Relaxed crystal structures

Co4Zn2GaGe (R-3m), relaxed in r2SCAN:
{"group": "R-3m", "cell": {"a": 4.025, "c": 19.715}, "sites": [["Zn", "6c", 0, 0, 0.2523], ["Co", "6c", 0, 0, 0.1268], ["Co", "6c", 0, 0, 0.377], ["Ga", "3a", 0, 0, 0], ["Ge", "3b", 0, 0, 0.5]]}

MgCd2MnTe4 (Pmm2), relaxed in r2SCAN:
{"group": "Pmm2", "cell": {"a": 4.594, "b": 9.175, "c": 6.454}, "sites": [["Mg", "1a", 0, 0, 0], ["Cd", "2h", 0.5, 0.2528, 0.5006], ["Mn", "1b", 0, 0.5, 1.001], ["Te", "1c", 0.5, 0, 0.7542], ["Te", "1d", 0.5, 0.5, 0.7653], ["Te", "2g", 0, 0.2539, 0.2419]]}
